Relaxed structures from a DFT study of interstitial H at the coincidence interface of Pnma NiSi(010) with two sheets of graphene

They can include metastable forms and reference structures, such as a clean host or a free molecule. Learned potentials proposed many of the starting structures, and made any amorphous part.

A slab (C84HNi65Si65), relaxed in r2SCAN+rVV10 with the first 58 atoms held:
215
Lattice="5.0979 5.5565 0 -10.1958 11.1131 0 0 0 31.92" pbc="T T F"
C -0.594 2.065 9.863
C 0.781 2.507 9.867
C -1.647 3.036 9.866
C 1.106 3.917 9.866
C -1.322 4.446 9.875
C 2.48 4.359 9.868
C 0.053 4.889 9.871
C -3.749 4.976 9.891
C -2.375 5.417 9.891
C 2.805 5.77 9.868
C -4.802 5.947 9.9
C 4.179 6.213 9.862
C 0.378 6.3 9.873
C 1.752 6.742 9.866
C -2.049 6.828 9.9
C -0.675 7.27 9.892
C -4.477 7.357 9.908
C -3.103 7.799 9.903
C -6.905 7.886 9.902
C 2.077 8.152 9.867
C -5.531 8.328 9.909
C -0.35 8.68 9.893
C -7.959 8.858 9.888
C 1.024 9.122 9.882
C -2.778 9.209 9.908
C -5.206 9.739 9.904
C -1.403 9.651 9.904
C -3.831 10.181 9.909
C -7.634 10.268 9.876
C -6.26 10.71 9.884
C -1.078 11.061 9.904
C -8.687 11.239 9.863
C -3.506 11.59 9.909
C -2.132 12.033 9.91
C -5.935 12.12 9.878
C -8.362 12.648 9.864
C -4.56 12.562 9.895
C -6.988 13.09 9.866
C -4.235 13.972 9.882
C -6.663 14.5 9.867
C -5.289 14.943 9.87
C -4.963 16.354 9.863
Si -2.741 3.088 13.341
Si 2.358 3.109 13.333
Si -0.199 5.089 13.341
Si -2.754 8.647 13.346
Si -7.851 8.66 13.332
Si -5.306 10.656 13.338
Si -0.206 10.655 13.345
Si -5.287 16.213 13.329
Ni 0.627 1.664 13.402
Ni -1.927 6.532 13.411
Ni 3.173 6.527 13.409
Ni -4.482 7.213 13.417
Ni 0.625 7.204 13.419
Ni -7.029 12.102 13.413
Ni -1.935 12.096 13.412
Ni -4.481 12.772 13.406
H -6.603 14.422 5.012
C -6.601 14.418 6.132
C 2.18 2.85 6.443
C 3.928 4.756 6.444
C -5.516 13.417 6.444
C 0.514 1.017 6.52
C -0.536 1.986 6.528
C -0.215 3.393 6.529
C 1.16 3.825 6.492
C -2.637 3.923 6.535
C -1.264 4.365 6.533
C -3.687 4.892 6.536
C 1.49 5.246 6.485
C 2.874 5.696 6.492
C -0.936 5.771 6.526
C 0.446 6.21 6.512
C -3.359 6.299 6.536
C -1.986 6.741 6.533
C -5.785 6.829 6.54
C 3.189 7.104 6.529
C -4.413 7.271 6.539
C 0.766 7.626 6.525
C -6.837 7.801 6.533
C 2.136 8.071 6.532
C -1.661 8.152 6.535
C -0.286 8.595 6.533
C -4.088 8.678 6.54
C -2.711 9.122 6.539
C -6.514 9.208 6.518
C -5.142 9.649 6.533
C 0.038 10.003 6.537
C -7.577 10.189 6.487
C -2.384 10.529 6.54
C -1.015 10.974 6.54
C -4.81 11.058 6.531
C -3.44 11.502 6.537
C -7.248 11.592 6.471
C -5.86 12.034 6.488
C -8.31 12.572 6.483
C -3.112 12.908 6.531
C -4.171 13.876 6.489
C -3.847 15.3 6.471
C -4.908 16.28 6.484
Si -0.929 2.232 14.947
Si -3.485 5.944 14.945
Si -6.044 7.806 14.944
Si -0.936 7.796 14.945
Si -3.491 11.514 14.947
Si -6.035 13.361 14.949
Ni 0.73 3.763 14.956
Ni -1.822 4.418 14.961
Ni 3.283 4.428 14.961
Si 1.618 5.945 14.951
Ni -4.38 9.329 14.954
Ni 0.728 9.318 14.954
Ni -6.929 9.99 14.956
Ni -1.83 9.982 14.956
Si -8.587 11.522 14.952
Ni -4.372 14.89 14.956
Ni 0.647 1.666 16.65
Si -2.769 3.154 16.609
Si 2.327 3.178 16.619
Si -0.218 5.013 16.616
Ni -1.902 6.523 16.632
Ni 3.2 6.529 16.646
Ni -4.461 7.213 16.634
Ni 0.646 7.206 16.639
Si -7.878 8.737 16.613
Si -2.778 8.713 16.599
Si -5.331 10.593 16.605
Si -0.229 10.579 16.602
Ni -7.003 12.102 16.648
Ni -1.907 12.095 16.635
Ni -4.458 12.784 16.641
Si -5.314 16.142 16.62
Si -0.947 2.244 18.304
Ni 0.737 3.753 18.305
Ni -1.82 4.422 18.282
Ni 3.288 4.441 18.302
Si -3.511 5.921 18.27
Si 1.599 5.936 18.295
Si -6.062 7.825 18.278
Si -0.961 7.799 18.279
Ni -4.372 9.322 18.271
Ni 0.728 9.302 18.276
Ni -6.919 10.007 18.29
Ni -1.827 9.986 18.268
Si -8.6 11.518 18.311
Si -3.507 11.503 18.28
Si -6.053 13.379 18.298
Ni -4.364 14.889 18.302
Si -2.776 3.155 19.947
Ni -1.926 6.514 19.924
Ni -4.468 7.202 19.919
Ni 0.633 7.204 19.938
Si -2.788 8.698 19.915
Si -5.313 10.601 19.942
Si -0.238 10.572 19.93
Ni -1.912 12.101 19.918
Ni -4.452 12.789 19.937
Ni 0.648 1.664 19.984
Si 2.341 3.181 19.98
Si -0.235 5.018 19.955
Ni 3.196 6.535 19.966
Si -7.866 8.743 19.964
Ni -6.996 12.114 19.968
Si -5.316 16.147 19.982
Ni -1.859 9.97 21.549
Ni 0.728 3.749 21.605
Ni -1.85 4.424 21.608
Si -3.545 5.929 21.615
Si 1.604 5.965 21.627
Si -6.026 7.831 21.577
Si -0.994 7.774 21.601
Ni -4.361 9.326 21.598
Ni 0.708 9.281 21.585
Ni -6.892 10.025 21.616
Si -3.497 11.536 21.623
Ni -4.359 14.898 21.634
Si -0.974 2.245 21.667
Ni 3.274 4.455 21.659
Si -8.575 11.529 21.669
Si -6.012 13.364 21.659
Si -0.227 5.041 23.235
Ni -1.975 6.501 23.246
Ni 0.599 7.229 23.229
Si -2.78 8.665 23.24
Si -0.38 10.499 23.186
Ni -1.9 12.158 23.174
Ni 0.645 1.647 23.335
Si 2.316 3.157 23.31
Ni -4.481 7.149 23.328
Si -7.826 8.737 23.29
Si -5.261 10.594 23.283
Ni -6.954 12.119 23.335
Ni -4.406 12.8 23.283
Si -5.341 16.171 23.326
Si -2.844 3.254 23.376
Ni 3.155 6.615 23.368
Ni 0.755 3.78 24.804
Ni 3.237 4.52 24.806
Ni 0.431 9.203 24.794
Ni -4.295 14.888 24.818
Si -0.994 2.424 24.91
Ni -1.724 4.612 24.893
Si -3.631 5.712 24.936
Ni -4.19 9.377 24.876
Ni -6.847 9.981 24.856
Si -8.573 11.422 24.936
Si 1.467 5.921 24.995
Si -6.007 7.938 25.009
Si -6.118 13.6 24.983
Si -3.062 11.465 25.097
Si -0.736 6.992 25.202
Ni -0.797 11.303 25.295
Ni -5.206 11.665 25.323
Si -1.832 9.233 25.433

A slab (C84HNi65Si65), relaxed in r2SCAN+rVV10 with the first 58 atoms held:
215
Lattice="5.0979 5.5565 0 -10.1958 11.1131 0 0 0 31.92" pbc="T T F"
C -0.594 2.065 9.863
C 0.781 2.507 9.867
C -1.647 3.036 9.866
C 1.106 3.917 9.866
C -1.322 4.446 9.875
C 2.48 4.359 9.868
C 0.053 4.889 9.871
C -3.749 4.976 9.891
C -2.375 5.417 9.891
C 2.805 5.77 9.868
C -4.802 5.947 9.9
C 4.179 6.213 9.862
C 0.378 6.3 9.873
C 1.752 6.742 9.866
C -2.049 6.828 9.9
C -0.675 7.27 9.892
C -4.477 7.357 9.908
C -3.103 7.799 9.903
C -6.905 7.886 9.902
C 2.077 8.152 9.867
C -5.531 8.328 9.909
C -0.35 8.68 9.893
C -7.959 8.858 9.888
C 1.024 9.122 9.882
C -2.778 9.209 9.908
C -5.206 9.739 9.904
C -1.403 9.651 9.904
C -3.831 10.181 9.909
C -7.634 10.268 9.876
C -6.26 10.71 9.884
C -1.078 11.061 9.904
C -8.687 11.239 9.863
C -3.506 11.59 9.909
C -2.132 12.033 9.91
C -5.935 12.12 9.878
C -8.362 12.648 9.864
C -4.56 12.562 9.895
C -6.988 13.09 9.866
C -4.235 13.972 9.882
C -6.663 14.5 9.867
C -5.289 14.943 9.87
C -4.963 16.354 9.863
Si -2.741 3.088 13.341
Si 2.358 3.109 13.333
Si -0.199 5.089 13.341
Si -2.754 8.647 13.346
Si -7.851 8.66 13.332
Si -5.306 10.656 13.338
Si -0.206 10.655 13.345
Si -5.287 16.213 13.329
Ni 0.627 1.664 13.402
Ni -1.927 6.532 13.411
Ni 3.173 6.527 13.409
Ni -4.482 7.213 13.417
Ni 0.625 7.204 13.419
Ni -7.029 12.102 13.413
Ni -1.935 12.096 13.412
Ni -4.481 12.772 13.406
C 0.426 1.01 6.502
C -0.628 1.983 6.502
C 2.125 2.862 6.502
C -0.303 3.392 6.503
C 1.071 3.836 6.502
C -2.73 3.921 6.509
C -1.356 4.365 6.507
C 3.824 4.715 6.503
C -3.784 4.894 6.515
C 1.397 5.244 6.503
C 2.771 5.688 6.502
C -1.031 5.773 6.509
C 0.343 6.217 6.507
C -3.458 6.302 6.517
C -2.084 6.746 6.515
C -5.886 6.831 6.52
C 3.096 7.096 6.503
C -4.512 7.275 6.52
C 0.669 7.625 6.509
C -6.94 7.804 6.519
C 2.042 8.069 6.507
C -1.759 8.154 6.517
C -0.385 8.598 6.515
C -4.187 8.684 6.52
C -2.813 9.127 6.52
C -6.614 9.213 6.516
C -5.24 9.657 6.519
C -0.06 10.007 6.517
C -7.668 10.186 6.511
C -2.487 10.536 6.521
C -1.113 10.98 6.52
C -4.915 11.065 6.516
C -3.541 11.509 6.519
C -7.343 11.594 6.508
C -5.969 12.038 6.511
C -8.396 12.567 6.504
C -3.216 12.917 6.516
C -5.643 13.446 6.508
C -4.269 13.89 6.511
C -6.697 14.419 6.504
C -3.944 15.299 6.508
C -4.998 16.272 6.504
Si -0.928 2.231 14.948
Si -3.486 5.943 14.943
Si -6.045 7.806 14.945
Si -0.936 7.796 14.944
Si -3.491 11.515 14.947
Si -6.035 13.361 14.949
Ni 0.731 3.763 14.956
Ni -1.822 4.417 14.96
Ni 3.283 4.428 14.96
Si 1.618 5.944 14.951
Ni -4.38 9.328 14.954
Ni 0.728 9.318 14.952
Ni -6.929 9.989 14.956
Ni -1.831 9.982 14.954
Si -8.588 11.522 14.954
Ni -4.372 14.89 14.957
Si -2.77 3.154 16.607
Si 2.326 3.178 16.618
Si -0.217 5.012 16.617
Ni -1.902 6.523 16.628
Ni 3.201 6.529 16.646
Ni -4.461 7.212 16.633
Ni 0.646 7.205 16.637
Si -7.877 8.737 16.614
Si -2.776 8.713 16.599
Si -5.332 10.594 16.604
Si -0.231 10.578 16.601
Ni -7.004 12.101 16.649
Ni -1.907 12.095 16.636
Ni -4.458 12.784 16.64
Si -5.313 16.142 16.621
Ni 0.647 1.665 16.653
Si -0.945 2.244 18.305
Ni 0.738 3.754 18.311
Ni -1.82 4.423 18.278
Ni 3.288 4.441 18.3
Si -3.51 5.92 18.267
Si 1.599 5.936 18.294
Si -6.063 7.824 18.279
Si -0.962 7.798 18.277
Ni -4.371 9.321 18.266
Ni 0.727 9.301 18.273
Ni -6.919 10.006 18.293
Ni -1.827 9.986 18.271
Si -8.601 11.517 18.314
Si -3.506 11.501 18.277
Si -6.053 13.381 18.295
Ni -4.363 14.889 18.304
Si -2.777 3.157 19.944
Ni -1.928 6.516 19.924
Ni -4.467 7.202 19.913
Ni 0.632 7.206 19.936
Si -2.791 8.699 19.917
Si -5.308 10.598 19.941
Si -0.236 10.572 19.929
Ni -1.912 12.1 19.923
Ni -4.452 12.787 19.933
Ni 0.651 1.663 19.99
Si 2.347 3.18 19.985
Si -0.238 5.022 19.951
Ni 3.195 6.533 19.964
Si -7.868 8.744 19.968
Ni -6.991 12.113 19.961
Si -5.32 16.143 19.987
Ni -1.859 9.969 21.549
Ni 0.724 3.753 21.596
Ni -1.852 4.427 21.608
Si -3.546 5.933 21.615
Si 1.602 5.965 21.624
Si -6.018 7.827 21.573
Si -0.991 7.774 21.601
Ni -4.359 9.325 21.609
Ni 0.71 9.281 21.582
Ni -6.884 10.024 21.614
Si -3.506 11.533 21.627
Ni -4.358 14.894 21.64
Si -0.989 2.254 21.656
Ni 3.272 4.45 21.675
Si -8.562 11.529 21.664
Si -6.006 13.354 21.661
Si -0.225 5.039 23.234
Ni -1.971 6.5 23.244
Ni 0.603 7.229 23.23
Si -2.775 8.657 23.239
Si -0.37 10.496 23.182
Ni -1.895 12.142 23.159
Ni 0.628 1.67 23.295
Si 2.316 3.143 23.311
Ni -4.479 7.144 23.341
Si -7.817 8.715 23.269
Si -5.258 10.588 23.304
Ni -6.95 12.121 23.345
Ni -4.404 12.783 23.308
Si -5.348 16.202 23.297
Si -2.847 3.264 23.384
Ni 3.146 6.622 23.37
Ni 0.762 3.776 24.801
Ni 3.257 4.503 24.785
Ni 0.416 9.198 24.8
Ni -6.879 9.986 24.829
Ni -4.288 14.916 24.758
Si -0.993 2.426 24.915
Ni -1.714 4.62 24.9
Si -3.629 5.7 24.941
Ni -4.17 9.355 24.884
Si -8.602 11.448 24.892
Si 1.484 5.912 24.99
Si -6.026 7.948 24.997
Si -6.067 13.584 25.002
Si -3.064 11.463 25.083
Si -0.724 6.985 25.202
Ni -0.795 11.312 25.286
Si -1.833 9.239 25.445
Ni -5.204 11.641 25.374
H -5.982 12.668 26.391
